Relaxed structures: P6/mmm MgB2(0001) on Fd-3m HfMo2(111)

3 cells of MgB2(0001) on 1 of HfMo2(111), with [01-10] along [10-1]; the film is strained by +0.3% and +0.3% in the plane and +0.1% along its normal. The learned potential PET-MAD placed the film on the substrate, for up to three pairs of terminations. DFT then relaxed up to 6 Å on each side of the interface, with the rest of the substrate held and the rest of the film rigid, and the same atoms of each slab alone.

The interface (24 B, 6 Hf, 12 Mg and 12 Mo atoms), relaxed in r2SCAN+rVV10:
54
Lattice="5.3282 0 0 -2.6641 4.6144 0 0 0 38.4" pbc="T T F"
Mo 1.289 0.737 6.998
Mo 4.044 0.738 6.998
Mo 2.661 3.127 7.007
Hf 0 3.077 8.473
Mo 2.664 1.537 9.053
Hf 5.326 0 9.591
Mo -1.331 2.306 11.192
Mo 1.331 2.306 11.192
Mo -0.002 4.61 11.19
Hf 0 0 12.809
Mo 0 3.075 13.337
Hf 2.661 1.538 13.936
Mo -0.002 1.521 15.506
Mo -1.348 3.853 15.507
Mo 1.344 3.854 15.505
Hf 2.666 1.536 17.444
Hf 0.001 3.074 17.894
Mo -2.663 4.612 17.861
B 1.762 0.021 19.458
B 3.568 0.021 19.458
B 0.902 1.511 19.458
B 4.428 1.511 19.458
B 1.805 3.075 19.458
B 3.525 3.076 19.458
Mg 2.665 1.536 21.267
Mg 0.001 3.074 21.271
Mg 2.662 4.614 21.275
B 1.784 0.012 23.006
B -0.888 1.546 23.008
B 0.886 1.529 23.006
B 1.782 3.079 23.006
B 3.544 3.061 23.006
B 0.88 4.608 23.008
Mg 2.663 1.537 24.77
Mg -0.001 3.075 24.77
Mg 2.663 4.613 24.77
B 0.887 1.537 26.516
B 4.439 1.537 26.516
B 1.775 3.075 26.516
B 3.551 3.075 26.516
B -0.889 4.613 26.516
B 0.887 4.613 26.516
Mg 5.326 0.002 28.203
Mg 2.662 1.54 28.203
Mg -0.002 3.078 28.203
B 1.775 0 29.941
B 3.551 0 29.94
B 0.887 1.538 29.94
B 4.439 1.538 29.941
B 1.775 3.077 29.941
B 3.551 3.076 29.94
Mg -0.001 0.001 31.587
Mg 2.663 1.539 31.587
Mg -0.001 3.077 31.587

The strained slab of P6/mmm MgB2(0001) alone (24 B and 12 Mg atoms), relaxed in r2SCAN+rVV10:
36
Lattice="5.3282 0 0 -2.6641 4.6144 0 0 0 25.6" pbc="T T F"
B 1.765 0.006 6.731
B 3.546 0.001 6.732
B 0.88 1.538 6.732
B 4.427 1.545 6.731
B 1.764 3.081 6.731
B 3.545 3.078 6.732
Mg 5.318 0.003 8.437
Mg 2.654 1.542 8.437
Mg -0.01 3.08 8.437
B 1.773 0.015 10.203
B 0.871 1.529 10.203
B -0.891 1.553 10.203
B 1.773 3.091 10.203
B 3.536 3.068 10.203
B 0.872 4.606 10.203
Mg 5.319 0.003 11.954
Mg 2.654 1.541 11.954
Mg -0.01 3.079 11.954
B 1.766 0.003 13.701
B 3.542 0.003 13.701
B 0.878 1.541 13.701
B 4.431 1.541 13.701
B 1.766 3.079 13.701
B 3.542 3.079 13.701
Mg 5.317 0.006 15.388
Mg 2.653 1.544 15.388
Mg -0.011 3.082 15.388
B 1.766 0.004 17.126
B 3.542 0.004 17.124
B 0.878 1.542 17.124
B 4.43 1.542 17.126
B 1.766 3.08 17.126
B 3.542 3.08 17.124
Mg 5.319 0.004 18.772
Mg 2.655 1.542 18.772
Mg -0.009 3.081 18.772

The interface (24 B, 6 Hf, 12 Mg and 12 Mo atoms), relaxed in r2SCAN+rVV10:
54
Lattice="5.3282 0 0 -2.6641 4.6144 0 0 0 38.4" pbc="T T F"
Hf 2.669 1.548 6.774
Mo 0.009 0.002 7.189
Hf 0.009 3.083 7.705
Mo 1.337 0.77 9.305
Mo 4.001 0.77 9.309
Mo 2.668 3.074 9.308
Hf 0.003 3.079 10.935
Mo 2.664 1.537 11.457
Hf 0 0 12
Mo 2.637 0.02 13.625
Mo -1.347 2.352 13.641
Mo 1.286 2.355 13.6
Hf 5.273 0.074 15.36
Hf 2.55 1.617 16.017
Mo -0.087 3.176 15.986
Mo 1.162 4.01 18.106
Mo 1.141 0.952 18.186
Mo -1.448 2.533 18.188
B 2.933 0.973 19.689
B 4.717 0.966 19.681
B 0.285 2.521 19.723
B 2.051 2.502 19.701
B -0.597 4.053 19.713
B 2.936 4.05 19.691
Mg 1.154 1.001 21.564
Mg 3.815 2.538 21.565
Mg 1.151 4.073 21.56
B 2.927 1.015 23.275
B 4.694 1.004 23.276
B 2.03 2.544 23.279
B 0.26 2.554 23.28
B -0.633 4.081 23.28
B 2.924 4.09 23.276
Mg 1.144 1.013 25.041
Mg 3.808 2.551 25.041
Mg 1.144 4.089 25.041
B 2.92 1.013 26.787
B 4.696 1.013 26.787
B 0.255 2.551 26.787
B 2.032 2.551 26.787
B -0.632 4.089 26.787
B 2.92 4.089 26.787
Mg 1.142 1.016 28.474
Mg 3.807 2.554 28.474
Mg 1.142 4.092 28.474
B 2.92 1.015 30.212
B 4.696 1.014 30.21
B 0.255 2.553 30.212
B 2.032 2.552 30.21
B -0.633 4.09 30.21
B 2.919 4.091 30.212
Mg 1.144 1.015 31.858
Mg 3.808 2.553 31.858
Mg 1.144 4.091 31.858
